Relaxed surfaces of ZrHf3O8 (C2/c)

Miller indices refer to the conventional cell with roughly a = 11.3 Å, b = 11.3 Å, c = 6.0 Å, beta = 118.1°. A slab's termination, or an adsorbate's site, needn't be the most stable one. Unless it was free, the lattice is the bulk crystal's, which may come from another functional.

A (110) slab with F added as an adsorbate (1 F, 6 Hf, 16 O and 2 Zr atoms, net moment 1 μB), relaxed in r2SCAN with the first 12 atoms held:
25
Lattice="5.9988 0 0 2.6631 7.5392 0 0 0 21.2022" pbc="T T F"
O 4.757 2.561 6.312
O 6.109 6.317 6.303
O 1.937 1.446 7.052
O 3.271 5.193 7.06
Hf 3.148 3.125 7.248
Zr 4.499 6.892 7.231
O 5.815 0.066 7.695
O 7.148 3.832 7.714
Hf 6.02 2.111 7.766
Hf 7.368 5.877 7.774
O 4.194 2.75 8.846
O 5.563 6.522 8.843
O 6.444 1.964 9.84
O 7.782 5.729 10.061
Hf 5.914 6.405 10.845
O 3.519 0.877 10.919
Hf 4.624 2.589 10.918
O 4.824 4.652 10.946
Zr 1.498 1.6 11.479
O 4.085 7.071 11.633
O 2.751 3.231 11.66
Hf 3.032 5.279 11.845
O 7.169 5.935 12.348
O 5.872 2.157 12.384
F 3.495 5.154 13.688

A (110) slab with F added as an adsorbate (1 F, 6 Hf, 16 O and 2 Zr atoms, net moment 1 μB), relaxed in r2SCAN with the first 12 atoms held:
25
Lattice="5.9988 0 0 2.6631 7.5392 0 0 0 21.2022" pbc="T T F"
O 4.757 2.561 6.312
O 6.109 6.317 6.303
O 1.937 1.446 7.052
O 3.271 5.193 7.06
Hf 3.148 3.125 7.248
Zr 4.499 6.892 7.231
O 5.815 0.066 7.695
O 7.148 3.832 7.714
Hf 6.02 2.111 7.766
Hf 7.368 5.877 7.774
O 4.194 2.75 8.846
O 5.563 6.522 8.843
O 7.809 5.731 9.839
O 6.422 1.951 10.064
Hf 4.566 2.632 10.842
O 4.831 4.652 10.887
Hf 5.963 6.351 10.927
O 3.49 0.875 10.972
Hf 2.843 5.361 11.46
O 2.753 3.313 11.649
O 4.081 6.979 11.683
Zr 1.684 1.505 11.883
O 5.824 2.228 12.361
O 7.216 5.908 12.373
F 2.122 1.383 13.736

A (110) slab with F added as an adsorbate (1 F, 6 Hf, 16 O and 2 Zr atoms, net moment 1 μB), relaxed in r2SCAN with the first 12 atoms held:
25
Lattice="5.9988 0 0 2.6631 7.5392 0 0 0 21.2022" pbc="T T F"
O 4.757 2.561 6.312
O 6.109 6.317 6.303
O 1.937 1.446 7.052
O 3.271 5.193 7.06
Hf 3.148 3.125 7.248
Zr 4.499 6.892 7.231
O 5.815 0.066 7.695
O 7.148 3.832 7.714
Hf 6.02 2.111 7.766
Hf 7.368 5.877 7.774
O 4.194 2.75 8.846
O 5.563 6.522 8.843
O 6.31 1.837 9.866
O 7.8 5.829 9.867
O 2.467 3.318 10.728
Hf 4.624 2.615 10.94
Hf 5.998 6.359 10.939
O 4.868 4.646 10.953
O 3.511 0.893 11.187
Zr 1.449 1.507 11.441
Hf 2.853 5.315 11.47
O 4.016 7.003 11.585
O 5.956 2.225 12.402
O 7.228 5.841 12.392
F 3.247 3.471 12.659

A (110) slab (6 Hf, 16 O and 2 Zr atoms), relaxed in r2SCAN with the first 12 atoms held:
24
Lattice="5.9988 0 0 2.6631 7.5392 0 0 0 21.2022" pbc="T T F"
O 4.757 2.561 6.312
O 6.109 6.317 6.303
O 1.937 1.446 7.052
O 3.271 5.193 7.06
Hf 3.148 3.125 7.248
Zr 4.499 6.892 7.231
O 5.815 0.066 7.695
O 7.148 3.832 7.714
Hf 6.02 2.111 7.766
Hf 7.368 5.877 7.774
O 4.194 2.75 8.846
O 5.563 6.522 8.843
O 6.436 1.956 9.86
O 7.805 5.728 9.858
Hf 4.631 2.601 10.929
Hf 5.979 6.368 10.939
O 3.521 0.874 11.008
O 4.849 4.647 10.989
Zr 1.5 1.586 11.476
Hf 2.851 5.354 11.458
O 2.728 3.285 11.646
O 4.064 7.033 11.656
O 5.888 2.161 12.401
O 7.24 5.919 12.393
